Relaxed structures: Si0.65625Ge0.34375/Si0.3125Ge0.6875 on Si(001)

Each layer is strained to the substrate's lattice, and an alloy is one quasirandom cell.

A superlattice of the two layers (Ge53Si43), relaxed in r2SCAN:
96
Lattice="7.682 0 0 0 7.682 0 0 0 33.6959" pbc="T T T"
Si 0.03 0.011 0.728
Si 3.812 0.023 0.665
Ge 3.857 3.82 0.669
Ge 7.666 3.835 0.721
Si 1.942 0.026 2.079
Ge 5.742 0.003 2.054
Ge 1.936 3.82 2.133
Si 5.747 3.842 2.1
Si 1.957 1.885 3.495
Ge 5.724 1.937 3.499
Ge 5.746 5.748 3.511
Ge 1.936 5.804 3.516
Ge 0.03 1.89 4.877
Si 3.811 1.916 4.911
Si 3.842 5.766 4.936
Si 7.681 5.79 4.889
Si 3.837 0.006 6.274
Si 3.829 3.835 6.275
Ge 0.01 3.866 6.28
Si 0.003 7.658 6.28
Si 5.762 0.019 7.611
Si 5.738 3.822 7.642
Si 1.92 7.674 7.637
Si 1.944 3.849 7.668
Si 1.901 1.914 8.987
Si 5.782 1.906 8.986
Si 1.928 5.768 9.016
Ge 5.754 5.776 9.016
Si 0.001 1.897 10.354
Ge 3.842 1.89 10.37
Si 0.028 5.785 10.382
Si 3.813 5.791 10.397
Si 0.033 0.007 11.741
Ge 7.664 3.834 11.746
Ge 3.862 3.865 11.78
Si 3.809 7.66 11.782
Si 1.911 0.02 13.15
Ge 5.773 7.671 13.118
Ge 1.912 3.82 13.197
Si 5.773 3.851 13.175
Si 1.935 1.885 14.558
Ge 5.746 1.93 14.554
Ge 1.902 5.799 14.587
Ge 5.782 5.751 14.595
Si 3.815 1.909 15.93
Ge 0.028 1.907 15.978
Si 0.006 5.772 16.025
Si 3.837 5.771 15.953
Ge 3.816 0.005 17.348
Ge 3.831 3.834 17.321
Si 0.01 3.849 17.353
Si 0.021 7.67 17.39
Si 1.906 0.005 18.762
Ge 5.775 0.008 18.769
Ge 1.899 3.834 18.772
Ge 5.783 3.831 18.756
Ge 1.934 1.888 20.206
Ge 5.745 1.921 20.232
Ge 1.917 5.792 20.174
Ge 5.764 5.76 20.201
Si 3.834 1.916 21.627
Ge 0.009 5.792 21.643
Ge 3.831 5.762 21.63
Ge 0.004 1.89 21.667
Ge 3.835 0.028 23.054
Ge 3.829 3.81 23.051
Ge 0.008 3.852 23.069
Si 0.005 7.671 23.073
Ge 1.892 0.002 24.504
Ge 1.919 3.838 24.529
Ge 5.76 3.864 24.503
Ge 5.788 7.658 24.477
Si 1.884 1.916 25.913
Ge 5.802 1.911 25.919
Si 1.936 5.765 25.908
Si 5.746 5.771 25.911
Si 0.031 1.917 27.332
Ge 3.813 1.912 27.281
Ge 0.004 5.763 27.31
Si 3.838 5.772 27.258
Si 0.031 0.023 28.706
Si 0.003 3.817 28.693
Ge 3.842 3.874 28.679
Ge 3.808 7.649 28.704
Si 1.896 0 30.107
Ge 5.787 0.004 30.09
Ge 1.898 3.842 30.107
Ge 5.788 3.837 30.114
Ge 1.944 1.893 31.537
Ge 1.9 5.79 31.523
Ge 5.782 5.776 31.548
Ge 5.737 1.907 31.564
Ge 0.006 1.891 32.986
Si 3.834 1.895 32.971
Ge 0.01 5.795 33.012
Ge 3.832 5.792 32.959
